Relaxed structures from a DFT study of S substituting for Cu at the metastable form of the coincidence interface of Al-terminated θ-CuAl2(001) with Ta-terminated WC-type TaN(0001)

They can include metastable forms and reference structures, such as a clean host or a free molecule. Learned potentials proposed many of the starting structures, and made any amorphous part.

A periodic cell (Al62Cu30N45STa60), relaxed in r2SCAN with the first 48 atoms held:
198
Lattice="6.0007 6.0007 0 -12.0015 6.0007 0 -0.606 -0.1212 23.9864" pbc="T T T"
Cu -1.66 2.664 0.039
Cu 0.031 4.351 0.043
Al -8.391 5.079 0.221
Al -3.814 6.517 0.208
Al -0.982 6.486 0.233
Al 1.763 6.913 0.218
Al -7.09 9.76 0.18
Al -3.794 3.675 0.252
Al -6.525 7.131 0.318
Al -4.448 9.22 0.32
Al 0.665 2.027 0.424
Al 2.387 4.179 0.419
Al 4.504 6.298 0.414
Al -0.2 8.895 1.339
N -9.244 5.205 20.308
N -4.458 6.418 20.344
N -7.236 7.208 20.335
N -5.248 9.198 20.336
N -0.849 2.811 20.407
N -3.647 3.6 20.357
N -6.449 4.395 20.377
N 1.171 4.793 20.398
N -1.64 5.608 20.356
N -12.043 5.995 20.354
N 3.167 6.791 20.399
N 0.359 7.603 20.383
N -10.034 8.004 20.353
N -2.434 8.411 20.378
N -8.046 10.007 20.364
Ta -4.007 1.992 21.831
Ta -2.058 4.021 21.84
Ta -4.83 4.807 21.794
Ta -7.667 5.622 21.779
Ta -0.032 5.969 21.827
Ta -10.415 6.375 21.762
Ta -2.847 6.792 21.793
Ta -8.406 8.381 21.798
Ta -3.663 9.628 21.781
Ta -6.42 10.367 21.802
Ta -1.217 1.165 21.878
Ta 0.796 3.179 21.876
Ta 2.786 5.175 21.927
Ta -5.641 7.603 21.858
Ta -0.816 8.777 21.917
Cu -6.507 4.689 23.848
Cu -2.725 8.471 23.845
Cu -11.469 5.581 23.948
Cu -9.609 7.434 23.943
Cu -5.792 10.901 1.935
Cu -2.84 2.002 1.955
Cu -5.299 5.334 2.043
Cu 0.629 5.537 1.978
Cu -8.252 8.459 1.962
Cu -2.618 8.054 2.067
Al -1.318 3.973 2.44
Al -9.693 6.334 2.538
Al -0.556 1.181 3.015
Al 1.463 3.231 3.022
Al -7.725 4.385 3.214
Al -3.246 5.985 3.334
Al -6.5 7.241 3.261
Al -4.559 9.189 3.256
Al -7.668 10.331 3.339
Al -4.556 3.218 3.352
Al 2.487 6.173 3.386
Al -0.526 7.299 3.401
Cu -2.493 2.289 4.298
Cu 0.384 5.183 4.329
Cu -8.618 8.135 4.315
Cu -5.508 11.253 4.302
Cu -5.559 5.236 4.39
Cu -2.579 8.258 4.459
Al -0.448 3.146 5.494
Al 4.414 6.182 5.521
Al -10.614 7.214 5.521
Al -4.609 7.274 5.537
Al -6.579 9.171 5.49
Al -6.581 3.22 5.589
Al 2.429 4.221 5.585
Al -3.445 4.304 5.62
Al -7.643 6.113 5.602
Al 1.356 7.314 5.62
Al -1.647 6.253 5.692
Al -3.539 10.282 5.65
Cu -2.504 2.214 6.658
Cu -5.506 5.207 6.747
Cu 0.408 5.237 6.732
Cu -8.622 8.162 6.726
Cu -5.616 11.23 6.775
Cu -2.651 8.315 6.994
Al -5.097 8.917 7.676
Al -7.766 10.306 7.844
Al -0.383 1.34 7.86
Al -4.453 3.152 7.92
Al -1.58 4.232 7.919
Al -0.517 7.406 7.877
Al -3.472 6.252 7.996
Al 2.354 6.255 8.046
Al -7.283 4.144 8.105
Al -9.609 6.182 8.086
Al -6.711 6.945 8.078
Al 1.429 3.382 8.178
Cu -2.404 2.175 9
Cu -3.436 9.809 9.038
Cu -5.24 5.095 9.13
Cu 0.123 5.494 9.126
Cu -8.536 8.218 9.109
Cu -5.77 10.963 9.201
Al -0.881 3 10.7
Al -3.671 3.559 10.727
Al -7.966 9.975 10.74
Al -1.673 5.62 10.816
Al -4.383 6.453 10.841
Al 3.045 6.816 10.828
Al -7.14 7.137 10.813
Al 0.326 7.527 10.774
Al -10.118 8.011 10.842
Al -2.408 8.387 10.838
Al -5.114 9.106 10.78
Al -6.566 4.361 10.89
Al 1.317 4.687 10.9
Al -9.181 5.3 10.852
S -12.034 6.036 11.288
Ta -1.241 1.202 13.105
Ta -4.055 2 13.09
Ta 0.753 3.194 13.108
Ta -2.055 3.995 13.079
Ta -4.831 4.792 13.116
Ta 2.783 5.187 13.101
Ta -7.619 5.605 13.106
Ta -0.031 5.981 13.137
Ta -10.412 6.399 13.12
Ta -2.823 6.789 13.118
Ta -5.621 7.598 13.093
Ta -8.418 8.395 13.115
Ta -0.828 8.782 13.111
Ta -3.611 9.593 13.138
Ta -6.416 10.383 13.103
N -0.853 2.806 14.573
N -3.647 3.597 14.573
N -6.439 4.398 14.575
N 1.167 4.795 14.576
N -9.235 5.208 14.582
N -1.641 5.6 14.578
N -12.046 6.007 14.568
N -4.438 6.404 14.576
N 3.156 6.802 14.569
N -7.232 7.208 14.574
N 0.355 7.594 14.584
N -10.039 8.011 14.574
N -2.431 8.396 14.583
N -5.232 9.204 14.574
N -8.036 10.005 14.571
Ta -1.241 1.202 16.018
Ta -4.038 1.995 16.019
Ta 0.762 3.199 16.021
Ta -2.039 3.996 16.017
Ta -4.836 4.796 16.015
Ta 2.764 5.199 16.021
Ta -7.633 5.6 16.013
Ta -0.036 5.995 16.024
Ta -10.438 6.403 16.014
Ta -2.834 6.795 16.02
Ta -5.634 7.6 16.012
Ta -8.435 8.402 16.013
Ta -0.834 8.796 16.023
Ta -3.633 9.6 16.013
Ta -6.436 10.402 16.012
N -0.841 2.801 17.48
N -3.64 3.597 17.472
N -6.438 4.397 17.469
N 1.163 4.8 17.482
N -9.239 5.202 17.456
N -1.637 5.599 17.475
N -12.046 6.006 17.462
N -4.44 6.401 17.465
N 3.161 6.8 17.481
N -7.238 7.204 17.459
N 0.362 7.6 17.48
N -10.043 8.009 17.465
N -2.434 8.4 17.471
N -5.24 9.203 17.459
N -8.043 10.007 17.467
Ta -1.239 1.201 18.942
Ta -4.038 1.995 18.936
Ta 0.761 3.2 18.943
Ta -2.037 3.997 18.931
Ta -4.838 4.796 18.919
Ta 2.763 5.199 18.946
Ta -7.635 5.597 18.905
Ta -0.034 5.999 18.936
Ta -10.441 6.402 18.902
Ta -2.835 6.8 18.92
Ta -5.637 7.6 18.912
Ta -8.438 8.402 18.913
Ta -0.835 8.798 18.942
Ta -3.635 9.598 18.906
Ta -6.44 10.401 18.913

A periodic cell (Al62Cu30N45STa60), relaxed in r2SCAN with the first 48 atoms held:
198
Lattice="6.0007 6.0007 0 -12.0015 6.0007 0 -0.606 -0.1212 23.9864" pbc="T T T"
Cu -1.66 2.664 0.039
Cu 0.031 4.351 0.043
Al -8.391 5.079 0.221
Al -3.814 6.517 0.208
Al -0.982 6.486 0.233
Al 1.763 6.913 0.218
Al -7.09 9.76 0.18
Al -3.794 3.675 0.252
Al -6.525 7.131 0.318
Al -4.448 9.22 0.32
Al 0.665 2.027 0.424
Al 2.387 4.179 0.419
Al 4.504 6.298 0.414
Al -0.2 8.895 1.339
N -9.244 5.205 20.308
N -4.458 6.418 20.344
N -7.236 7.208 20.335
N -5.248 9.198 20.336
N -0.849 2.811 20.407
N -3.647 3.6 20.357
N -6.449 4.395 20.377
N 1.171 4.793 20.398
N -1.64 5.608 20.356
N -12.043 5.995 20.354
N 3.167 6.791 20.399
N 0.359 7.603 20.383
N -10.034 8.004 20.353
N -2.434 8.411 20.378
N -8.046 10.007 20.364
Ta -4.007 1.992 21.831
Ta -2.058 4.021 21.84
Ta -4.83 4.807 21.794
Ta -7.667 5.622 21.779
Ta -0.032 5.969 21.827
Ta -10.415 6.375 21.762
Ta -2.847 6.792 21.793
Ta -8.406 8.381 21.798
Ta -3.663 9.628 21.781
Ta -6.42 10.367 21.802
Ta -1.217 1.165 21.878
Ta 0.796 3.179 21.876
Ta 2.786 5.175 21.927
Ta -5.641 7.603 21.858
Ta -0.816 8.777 21.917
Cu -6.507 4.689 23.848
Cu -2.725 8.471 23.845
Cu -11.469 5.581 23.948
Cu -9.609 7.434 23.943
Cu -2.778 1.94 1.938
Cu -5.696 10.801 1.933
Cu 0.701 5.466 1.96
Cu -8.128 8.366 1.951
Cu -5.208 5.216 2.051
Cu -2.496 7.911 2.071
Al -1.209 3.87 2.46
Al -9.571 6.224 2.574
Al -0.43 1.054 2.995
Al 1.609 3.106 3.002
Al -4.454 3.115 3.34
Al -7.624 4.275 3.291
Al -3.177 5.879 3.339
Al 2.632 6.029 3.287
Al -6.351 7.116 3.265
Al -4.421 9.045 3.251
Al -0.409 7.173 3.387
Al -7.513 10.185 3.373
Cu -2.366 2.134 4.26
Cu 0.547 5.047 4.293
Cu -8.456 7.969 4.293
Cu -5.331 11.114 4.284
Cu -5.416 5.108 4.436
Cu -2.433 8.071 4.489
Al -0.299 2.998 5.403
Al 2.613 4.046 5.507
Al 4.593 6.024 5.494
Al -10.466 7.091 5.508
Al -6.34 8.945 5.458
Al -3.308 4.117 5.616
Al 1.551 7.139 5.563
Al -0.389 9.048 5.569
Al -7.457 5.952 5.667
Al -1.465 5.997 5.658
Al -4.386 7.037 5.651
Al -3.331 10.07 5.688
Cu -2.288 2.038 6.62
Cu 0.649 5.013 6.727
Cu -8.429 8.004 6.698
Cu -5.404 11.022 6.69
Cu -5.343 4.99 6.844
Cu -2.457 8.053 7.05
Al -0.237 7.078 7.746
Al -4.909 8.686 7.728
Al -7.52 10.093 7.748
Al -4.3 2.892 7.904
Al -1.272 3.969 7.895
Al 2.664 6.057 7.87
Al -0.278 0.995 7.97
Al 1.56 3.069 7.952
Al -3.231 5.894 8.034
Al -9.44 6.097 8.017
Al -6.999 3.713 8.169
Al -6.551 6.704 8.254
Cu -2.262 2.01 8.985
Cu -3.223 9.759 8.998
Cu -8.43 8.214 9.103
Cu -5.505 10.817 9.079
Cu -5.059 4.773 9.278
S -0.012 6.093 9.902
Al -3.462 3.436 10.71
Al -7.785 10.095 10.678
Al -0.834 2.777 10.804
Al -6.815 4.5 10.842
Al 1.478 4.513 10.757
Al -2.023 5.603 10.845
Al -4.55 6.516 10.804
Al -10.188 7.866 10.768
Al -5.147 9.164 10.825
Cu -0.181 0.22 10.918
Al -9.477 5.28 10.871
Al 3.161 6.754 10.879
Al -7.271 7.184 10.879
Al 0.368 8.092 10.915
Al -2.48 8.395 10.913
Ta -1.247 1.217 13.15
Ta -4.051 2.009 13.11
Ta 0.745 3.226 13.086
Ta -2.047 4.017 13.084
Ta -4.861 4.803 13.084
Ta 2.759 5.215 13.093
Ta -7.676 5.634 13.11
Ta -0.05 6.021 13.107
Ta -10.456 6.432 13.132
Ta -2.865 6.813 13.135
Ta -5.663 7.622 13.099
Ta -8.466 8.447 13.097
Ta -0.876 8.825 13.145
Ta -6.436 10.421 13.106
Ta -3.655 9.621 13.158
N -0.859 2.83 14.581
N -3.664 3.626 14.569
N -6.457 4.427 14.578
N 1.14 4.829 14.565
N -9.267 5.231 14.594
N -1.648 5.626 14.571
N -12.062 6.025 14.586
N -4.469 6.411 14.572
N 3.142 6.817 14.587
N -7.265 7.235 14.571
N 0.337 7.61 14.58
N -10.061 8.039 14.577
N -2.464 8.416 14.603
N -5.262 9.225 14.585
N -8.054 10.028 14.573
Ta -1.253 1.217 16.029
Ta -4.051 2.012 16.022
Ta 0.748 3.221 16.02
Ta -2.051 4.014 16.016
Ta -4.851 4.811 16.011
Ta 2.748 5.217 16.022
Ta -7.651 5.617 16.014
Ta -0.049 6.013 16.021
Ta -10.454 6.421 16.018
Ta -2.851 6.81 16.023
Ta -5.654 7.614 16.012
Ta -8.453 8.421 16.01
Ta -0.85 8.812 16.03
Ta -3.652 9.615 16.023
Ta -6.454 10.418 16.015
N -0.85 2.815 17.482
N -3.649 3.609 17.472
N -6.449 4.409 17.47
N 1.152 4.813 17.483
N -9.251 5.215 17.46
N -1.647 5.61 17.474
N -12.057 6.017 17.47
N -4.452 6.411 17.465
N 3.15 6.812 17.485
N -7.251 7.215 17.459
N 0.352 7.611 17.48
N -10.054 8.022 17.467
N -2.446 8.41 17.474
N -5.253 9.212 17.463
N -8.055 10.019 17.469
Ta -1.244 1.207 18.946
Ta -4.043 2.001 18.936
Ta 0.756 3.207 18.943
Ta -2.042 4.004 18.931
Ta -4.844 4.802 18.919
Ta 2.757 5.206 18.946
Ta -7.641 5.603 18.905
Ta -0.039 6.005 18.936
Ta -10.447 6.409 18.904
Ta -2.841 6.805 18.921
Ta -5.644 7.605 18.913
Ta -8.444 8.409 18.913
Ta -0.841 8.803 18.943
Ta -3.641 9.604 18.908
Ta -6.446 10.407 18.915

A periodic cell (Al62Cu30N45STa60), relaxed in r2SCAN with the first 48 atoms held:
198
Lattice="6.0007 6.0007 0 -12.0015 6.0007 0 -0.606 -0.1212 23.9864" pbc="T T T"
Cu -1.66 2.664 0.039
Cu 0.031 4.351 0.043
Al -8.391 5.079 0.221
Al -3.814 6.517 0.208
Al -0.982 6.486 0.233
Al 1.763 6.913 0.218
Al -7.09 9.76 0.18
Al -3.794 3.675 0.252
Al -6.525 7.131 0.318
Al -4.448 9.22 0.32
Al 0.665 2.027 0.424
Al 2.387 4.179 0.419
Al 4.504 6.298 0.414
Al -0.2 8.895 1.339
N -9.244 5.205 20.308
N -4.458 6.418 20.344
N -7.236 7.208 20.335
N -5.248 9.198 20.336
N -0.849 2.811 20.407
N -3.647 3.6 20.357
N -6.449 4.395 20.377
N 1.171 4.793 20.398
N -1.64 5.608 20.356
N -12.043 5.995 20.354
N 3.167 6.791 20.399
N 0.359 7.603 20.383
N -10.034 8.004 20.353
N -2.434 8.411 20.378
N -8.046 10.007 20.364
Ta -4.007 1.992 21.831
Ta -2.058 4.021 21.84
Ta -4.83 4.807 21.794
Ta -7.667 5.622 21.779
Ta -0.032 5.969 21.827
Ta -10.415 6.375 21.762
Ta -2.847 6.792 21.793
Ta -8.406 8.381 21.798
Ta -3.663 9.628 21.781
Ta -6.42 10.367 21.802
Ta -1.217 1.165 21.878
Ta 0.796 3.179 21.876
Ta 2.786 5.175 21.927
Ta -5.641 7.603 21.858
Ta -0.816 8.777 21.917
Cu -6.507 4.689 23.848
Cu -2.725 8.471 23.845
Cu -11.469 5.581 23.948
Cu -9.609 7.434 23.943
Cu -8.304 8.507 1.946
Cu -5.83 10.947 1.942
Cu -2.857 2.045 1.963
Cu -5.37 5.358 2.034
Cu 0.626 5.554 1.962
Cu -2.67 8.072 2.051
Al -1.358 4.037 2.493
Al -9.727 6.38 2.501
Al -0.605 1.236 3.01
Al 1.401 3.265 3.014
Al -7.784 4.396 3.162
Al -6.576 7.278 3.236
Al -4.638 9.182 3.222
Al -4.604 3.251 3.349
Al -3.343 6.011 3.321
Al 2.475 6.2 3.378
Al -0.585 7.29 3.352
Al -7.683 10.332 3.369
Cu -2.565 2.347 4.32
Cu 0.343 5.241 4.309
Cu -8.691 8.197 4.288
Cu -5.566 11.296 4.305
Cu -5.659 5.278 4.364
Cu -2.632 8.27 4.431
Al -6.571 3.201 5.498
Al -0.55 3.25 5.483
Al 2.369 4.317 5.547
Al -7.762 6.226 5.514
Al 4.358 6.297 5.529
Al -10.729 7.338 5.457
Al -4.698 7.319 5.509
Al -3.634 10.307 5.512
Al -3.624 4.388 5.644
Al -1.707 6.232 5.609
Al 1.37 7.349 5.581
Al -6.609 9.219 5.57
Cu -2.592 2.363 6.705
Cu 0.351 5.293 6.714
Cu -8.728 8.294 6.703
Cu -5.67 11.322 6.739
Cu -5.765 5.254 6.751
Cu -2.663 8.203 6.935
Al -7.92 4.449 7.515
Al -0.354 7.622 7.742
Al 4.138 4.484 7.789
Al -6.73 7.411 7.839
Al -4.709 9.203 7.816
Al -1.84 4.566 7.882
Al -0.653 1.275 8.042
Al 1.22 3.43 8.143
Al -4.227 6.42 8.058
Al 2.259 6.451 8.098
Al -4.555 3.522 8.174
Al -10.079 6.719 8.179
Cu -2.505 2.44 9.028
Cu 0.068 5.602 9.089
Cu -2.217 6.851 9.104
Cu -8.615 8.53 9.112
Cu -5.712 10.927 9.129
S -7.711 5.188 9.713
Al -7.217 7.355 10.736
Al -5.165 9.069 10.735
Al -7.843 10.234 10.713
Al -0.823 2.787 10.817
Al -6.086 4.083 10.849
Al 1.353 4.652 10.832
Al -9.774 5.19 10.836
Al -4.288 6.369 10.78
Al 3.209 6.828 10.847
Al 0.379 7.46 10.771
Al -10.185 7.923 10.84
Al -3.537 3.517 10.876
Al -1.544 5.479 10.946
Al -2.378 8.46 10.921
Cu -0.166 0.259 11.012
Ta -5.611 7.568 13.045
Ta -4.024 1.976 13.121
Ta 0.781 3.199 13.121
Ta -2.009 3.969 13.143
Ta -4.797 4.793 13.108
Ta 2.794 5.191 13.102
Ta -7.616 5.568 13.099
Ta -10.402 6.399 13.145
Ta -8.418 8.4 13.081
Ta -0.809 8.774 13.133
Ta -3.614 9.578 13.109
Ta -6.399 10.38 13.098
Ta -1.22 1.196 13.172
Ta -0.003 5.983 13.16
Ta -2.8 6.774 13.152
N -7.23 7.191 14.542
N -0.826 2.8 14.614
N -3.631 3.592 14.596
N -6.427 4.399 14.573
N 1.186 4.789 14.599
N -9.219 5.19 14.573
N -1.619 5.595 14.607
N -12.03 5.995 14.581
N -4.429 6.399 14.577
N 3.167 6.794 14.6
N 0.371 7.591 14.607
N -10.024 8.012 14.578
N -2.42 8.39 14.589
N -5.229 9.189 14.556
N -8.02 10 14.565
Ta -1.227 1.193 16.04
Ta -4.027 1.991 16.037
Ta 0.777 3.195 16.036
Ta -2.026 3.992 16.041
Ta -4.827 4.792 16.02
Ta 2.777 5.192 16.031
Ta -7.624 5.593 16.002
Ta -0.022 5.991 16.042
Ta -10.426 6.395 16.015
Ta -2.825 6.792 16.027
Ta -5.627 7.592 15.997
Ta -8.424 8.395 16.003
Ta -0.825 8.793 16.03
Ta -3.625 9.592 16.009
Ta -6.425 10.393 16.007
N -0.831 2.798 17.494
N -3.634 3.596 17.483
N -6.433 4.396 17.47
N 1.172 4.796 17.493
N -9.231 5.197 17.452
N -1.63 5.598 17.486
N -12.036 5.998 17.469
N -4.436 6.4 17.465
N 3.169 6.796 17.493
N -7.231 7.199 17.451
N 0.368 7.599 17.49
N -10.032 8.003 17.466
N -2.429 8.399 17.473
N -5.233 9.195 17.454
N -8.034 10 17.466
Ta -4.034 1.993 18.943
Ta 0.767 3.197 18.949
Ta -2.033 3.996 18.939
Ta -4.836 4.796 18.921
Ta -7.632 5.595 18.903
Ta -0.03 5.997 18.943
Ta -10.436 6.399 18.903
Ta -2.833 6.799 18.922
Ta -5.635 7.598 18.909
Ta -8.433 8.399 18.911
Ta -0.833 8.797 18.945
Ta -3.632 9.596 18.904
Ta -6.436 10.397 18.913
Ta -1.234 1.198 18.95
Ta 2.768 5.196 18.95

A periodic cell (Al62Cu31N45Ta60), relaxed in r2SCAN with the first 48 atoms held:
198
Lattice="6.0007 6.0007 0 -12.0015 6.0007 0 -0.606 -0.1212 23.9864" pbc="T T T"
Cu -1.66 2.664 0.039
Cu 0.031 4.351 0.043
Al -8.391 5.079 0.221
Al -3.814 6.517 0.208
Al -0.982 6.486 0.233
Al 1.763 6.913 0.218
Al -7.09 9.76 0.18
Al -3.794 3.675 0.252
Al -6.525 7.131 0.318
Al -4.448 9.22 0.32
Al 0.665 2.027 0.424
Al 2.387 4.179 0.419
Al 4.504 6.298 0.414
Al -0.2 8.895 1.339
N -9.244 5.205 20.308
N -4.458 6.418 20.344
N -7.236 7.208 20.335
N -5.248 9.198 20.336
N -0.849 2.811 20.407
N -3.647 3.6 20.357
N -6.449 4.395 20.377
N 1.171 4.793 20.398
N -1.64 5.608 20.356
N -12.043 5.995 20.354
N 3.167 6.791 20.399
N 0.359 7.603 20.383
N -10.034 8.004 20.353
N -2.434 8.411 20.378
N -8.046 10.007 20.364
Ta -4.007 1.992 21.831
Ta -2.058 4.021 21.84
Ta -4.83 4.807 21.794
Ta -7.667 5.622 21.779
Ta -0.032 5.969 21.827
Ta -10.415 6.375 21.762
Ta -2.847 6.792 21.793
Ta -8.406 8.381 21.798
Ta -3.663 9.628 21.781
Ta -6.42 10.367 21.802
Ta -1.217 1.165 21.878
Ta 0.796 3.179 21.876
Ta 2.786 5.175 21.927
Ta -5.641 7.603 21.858
Ta -0.816 8.777 21.917
Cu -6.507 4.689 23.848
Cu -2.725 8.471 23.845
Cu -11.469 5.581 23.948
Cu -9.609 7.434 23.943
Cu -8.282 8.467 1.944
Cu -5.819 10.918 1.944
Cu -2.862 2.042 1.975
Cu 0.611 5.532 1.958
Cu -2.687 7.991 2.034
Cu -5.485 5.292 2.096
Al -1.38 4.018 2.511
Al -9.735 6.346 2.532
Al -0.609 1.189 3.019
Al 1.41 3.231 2.985
Al -7.829 4.323 3.2
Al -4.663 9.121 3.23
Al -3.437 5.94 3.327
Al 2.472 6.154 3.349
Al -6.606 7.211 3.296
Al -4.641 3.21 3.392
Al -0.589 7.251 3.357
Al -7.692 10.298 3.352
Cu -2.585 2.273 4.344
Cu 0.331 5.153 4.296
Cu -8.721 8.141 4.28
Cu -5.569 11.222 4.309
Cu -2.669 8.159 4.396
Cu -5.737 5.195 4.488
Al -0.553 3.126 5.503
Al 2.369 4.247 5.528
Al -1.76 6.051 5.529
Al 4.372 6.226 5.548
Al -10.709 7.214 5.502
Al -4.761 7.242 5.527
Al 1.356 7.275 5.541
Al -6.631 9.168 5.543
Al -7.841 6.136 5.581
Al -0.698 9.146 5.568
Al -3.603 10.18 5.598
Al -3.751 4.295 5.742
Cu -2.625 2.267 6.731
Cu 0.338 5.136 6.705
Cu -8.755 8.223 6.701
Cu -5.657 11.204 6.747
Cu -2.709 8.035 6.824
Cu -6.021 5.122 6.99
Al -0.333 7.339 7.579
Al 4.107 4.353 7.774
Al -6.613 7.485 7.773
Al -1.853 4.493 7.9
Al -4.585 9.144 7.927
Al -4.174 6.216 8
Al -0.638 1.152 8.138
Al 2.269 6.331 8.117
Al 1.268 3.285 8.171
Al -4.644 3.366 8.216
Al -9.959 6.404 8.163
Al -1.589 9.516 8.358
Cu -7.736 5.749 9.03
Cu -2.546 2.379 9.05
Cu 0.059 5.525 9.092
Cu -2.238 6.946 9.076
Cu -8.547 8.328 9.127
Cu -5.846 10.82 9.116
Al 0.369 7.552 10.741
Al -7.861 10.151 10.727
Al -0.839 2.809 10.797
Al -6.366 4.419 10.777
Al -9.448 5.252 10.771
Al -4.323 6.442 10.758
Al -7.139 7.223 10.833
Al -10.205 7.95 10.842
Al -5.165 9.188 10.814
Al -3.662 3.563 10.855
Al 1.333 4.692 10.864
Al -1.573 5.517 10.916
Al 3.232 6.804 10.865
Al -2.376 8.532 10.9
Cu -0.081 0.203 10.993
Ta -4.014 1.986 13.115
Ta 0.781 3.208 13.122
Ta -2.011 3.989 13.118
Ta -4.797 4.814 13.091
Ta 2.8 5.197 13.104
Ta -7.613 5.601 13.085
Ta 0.002 6.001 13.144
Ta -10.399 6.41 13.127
Ta -2.794 6.808 13.13
Ta -5.588 7.606 13.074
Ta -8.412 8.414 13.085
Ta -0.791 8.806 13.1
Ta -3.599 9.612 13.105
Ta -6.4 10.406 13.12
Ta -1.209 1.206 13.16
N -7.22 7.215 14.546
N -0.827 2.814 14.602
N -3.629 3.608 14.58
N -6.415 4.416 14.561
N 1.186 4.804 14.593
N -9.22 5.212 14.574
N -1.616 5.61 14.589
N -12.024 6.01 14.583
N -4.42 6.415 14.57
N 3.175 6.803 14.594
N 0.376 7.606 14.591
N -10.02 8.021 14.576
N -2.41 8.412 14.575
N -5.218 9.213 14.565
N -8.018 10.012 14.574
Ta -1.224 1.204 16.035
Ta -4.024 2.002 16.027
Ta 0.778 3.205 16.032
Ta -2.024 4.005 16.028
Ta -4.821 4.804 16.01
Ta 2.779 5.203 16.03
Ta -7.618 5.607 15.998
Ta -0.02 6.003 16.031
Ta -10.422 6.407 16.012
Ta -2.819 6.805 16.017
Ta -5.621 7.606 16
Ta -8.42 8.406 16.005
Ta -0.819 8.806 16.017
Ta -3.617 9.605 16.007
Ta -6.421 10.405 16.013
N -0.831 2.806 17.489
N -3.631 3.604 17.476
N -6.429 4.403 17.464
N 1.173 4.805 17.49
N -9.227 5.206 17.451
N -1.628 5.606 17.479
N -12.034 6.007 17.469
N -4.431 6.407 17.461
N 3.17 6.804 17.49
N -7.228 7.207 17.452
N 0.371 7.607 17.483
N -10.031 8.011 17.466
N -2.424 8.407 17.468
N -5.229 9.205 17.456
N -8.032 10.008 17.468
Ta -1.233 1.202 18.948
Ta -4.033 1.998 18.939
Ta 0.767 3.202 18.946
Ta -2.032 4 18.934
Ta -4.834 4.8 18.917
Ta 2.769 5.201 18.949
Ta -7.63 5.599 18.901
Ta -0.029 6.002 18.939
Ta -10.434 6.404 18.902
Ta -2.831 6.803 18.919
Ta -5.633 7.602 18.909
Ta -8.432 8.403 18.911
Ta -0.831 8.801 18.94
Ta -3.629 9.6 18.903
Ta -6.434 10.402 18.914
